Relaxed point defects in Ti4Ni2Pt3 (Cmmm)

Each is one defect in a periodic cell, named by the atoms that it adds and removes. Nearby atoms may have rearranged, and its site needn't be the most stable one. Unless it was free, the lattice is the bulk crystal's, which may come from another functional.

One Ni vacancy (Ni15Pt24Ti32, net moment 10.3 μB), relaxed in r2SCAN:
71
Lattice="-7.5703 0 -5.6495 7.5703 0 -5.6495 -5.6777 -12.1291 2.8248" pbc="T T T"
Pt -1.89 -2.826 -9.891
Ti -2.083 -7.516 -8.473
Ti -3.982 -4.686 -8.473
Ti -0.059 -4.459 -8.467
Ti -3.783 -1.554 -8.497
Ti -0.015 -1.421 -8.459
Pt -3.801 -9.263 -7.051
Ni -0.038 -6.747 -7.139
Ni -1.994 -5.382 -7.073
Pt -5.683 -2.911 -7.063
Pt -1.936 -2.848 -7.061
Pt 1.888 -2.842 -7.063
Pt -5.608 -0.011 -7.069
Pt -1.969 -0.005 -7.059
Pt 1.93 0 -7.063
Pt 5.655 -0.002 -7.063
Ni -4.038 -6.667 -6.959
Ti -1.864 -7.54 -5.661
Ti -0.052 -4.56 -5.677
Ti 3.829 -4.493 -5.654
Ti -0.011 -1.456 -5.664
Ti 3.792 -1.492 -5.676
Ti -5.69 -10.701 -5.634
Ti -1.889 -10.633 -5.642
Ti -5.784 -7.679 -5.565
Ti -7.377 -4.649 -5.646
Ti -3.909 -4.555 -5.63
Ti -7.561 -1.471 -5.639
Ti -3.796 -1.518 -5.633
Ni 3.782 -6.774 -4.402
Ni 1.873 -5.381 -4.396
Ni -3.791 -6.776 -4.27
Pt -7.597 -9.299 -4.219
Pt -3.77 -9.297 -4.242
Pt -0.012 -9.298 -4.235
Ni 0.002 -6.775 -4.201
Ni -9.461 -5.33 -4.236
Ni -1.892 -5.336 -4.247
Pt 1.893 -2.852 -4.246
Pt -5.68 -2.849 -4.226
Pt -1.891 -2.829 -4.237
Pt -5.627 -0.002 -4.233
Pt -1.942 0 -4.24
Pt 1.946 -0.012 -4.235
Ni -7.569 -6.773 -4.067
Ni -5.674 -5.38 -4.062
Ti 1.996 -7.699 -2.91
Ti -5.673 -10.689 -2.815
Ti 1.91 -10.718 -2.839
Ti -9.484 -10.624 -2.811
Ti -1.892 -10.627 -2.834
Ti -5.553 -7.641 -2.785
Ti -1.911 -7.535 -2.813
Ti -3.721 -4.592 -2.797
Ti 0.097 -4.508 -2.844
Ti -3.772 -1.524 -2.8
Ti 0.008 -1.433 -2.836
Ni 0.268 -6.645 -1.524
Pt -0.051 -12.112 -1.415
Pt -7.606 -9.287 -1.425
Pt -3.747 -9.292 -1.402
Pt 0.02 -9.248 -1.424
Ni -5.681 -5.373 -1.414
Ni -1.785 -5.385 -1.393
Pt -1.847 -2.85 -1.412
Ni -3.748 -6.752 -1.336
Ti -5.677 -10.676 -0.015
Ti -1.875 -10.624 -0.014
Ti -5.806 -7.629 -0.041
Ti -1.69 -7.511 -0.003
Pt -3.756 -9.297 1.392
